Relaxed structures from a DFT study of the aqueous oxidation of the Si-Si bond of SiH3-SiH3 (a cluster model of silicon) by peracetic acid with HF; 3 further explicit waters, its parts already together, one-step oxidation

They can include metastable forms and fragments. Learned potentials proposed many of the starting structures.

The reactants' complex (2 C, 1 F, 17 H, 6 O and 2 Si atoms, singlet), relaxed in B3LYP-D4 in a continuum of water:
28
pbc="F F F"
Si -2.077 0.422 1.063
Si -1.569 -1.829 0.634
O 2.574 1.568 -0.059
O 2.128 1.493 1.297
C 1.839 0.236 1.695
C 1.489 0.209 3.151
O 1.879 -0.731 0.96
F 0.613 2.513 -1.332
O 0.227 0.703 -2.799
O 1.787 -1.125 -1.786
O -2.3 -0.083 -2.928
H -2.915 0.978 -0.033
H -0.846 1.243 1.175
H -2.837 0.536 2.337
H -0.782 -1.973 -0.616
H -2.834 -2.597 0.482
H -0.799 -2.416 1.761
H 1.769 1.976 -0.532
H 2.334 -0.246 3.692
H 1.303 1.214 3.548
H 0.608 -0.432 3.288
H -0.731 0.402 -2.8
H 1.869 -0.915 -0.828
H 0.367 1.574 -2.11
H 0.795 -0.051 -2.428
H 1.384 -2.006 -1.815
H -2.402 -1.027 -2.729
H -2.874 0.366 -2.287

The products' complex (2 C, 1 F, 17 H, 6 O and 2 Si atoms, singlet), relaxed in B3LYP-D4 in a continuum of water:
28
pbc="F F F"
Si 0.732 -1.439 2.164
Si 2.779 -0.149 0.199
O 1.447 -0.302 1.182
O 0.044 -0.281 -1.961
C -0.625 -1.241 -1.359
C -0.203 -2.62 -1.776
O -1.507 -1.035 -0.524
F -3.184 2.574 -0.97
O -0.409 2.219 -1.438
O 0.033 2.145 1.301
O -2.463 1.121 0.8
H -0.559 -0.881 2.614
H 0.532 -2.693 1.404
H 1.612 -1.698 3.328
H 2.627 1.113 -0.554
H 2.857 -1.309 -0.717
H 3.998 -0.098 1.041
H -0.181 2.336 -0.488
H 0.86 -2.76 -1.526
H -0.3 -2.719 -2.869
H -0.81 -3.379 -1.271
H -1.36 2.439 -1.481
H 0.376 2.799 1.929
H -0.226 0.666 -1.689
H 0.606 1.355 1.386
H -1.648 1.551 1.152
H -2.913 1.952 -0.186
H -2.113 0.333 0.309
